Relaxed structures from a DFT study of the gas-phase ligand exchange TaI5 + Zn(C2H5)2 → Ta(C2H5)I4 + Zn(C2H5)I

They can include metastable forms and fragments. Learned potentials proposed many of the starting structures.

The products' complex (4 C, 10 H, 5 I, 1 Ta and 1 Zn atoms, singlet), relaxed in ωB97X-D3(BJ):
21
pbc="F F F"
Ta -0.102 0.779 -2.026
I 1.799 0.629 -3.822
I -0.543 -1.981 -2.014
I -2.118 0.766 -0.046
I -1.994 1.224 -3.795
I 1.728 0.114 0.014
Zn -0.514 -1.257 0.601
C 0.284 2.727 -1.281
H -0.311 3.251 -2.062
H 1.336 2.8 -1.621
C 0.116 3.39 0.074
H -0.946 3.48 0.342
H 0.611 2.799 0.859
H 0.556 4.4 0.079
C -0.588 -2.564 2.069
H -1.6 -3.002 2.104
H -0.45 -2.029 3.025
C 0.47 -3.662 1.91
H 0.337 -4.222 0.969
H 0.439 -4.398 2.733
H 1.491 -3.244 1.889
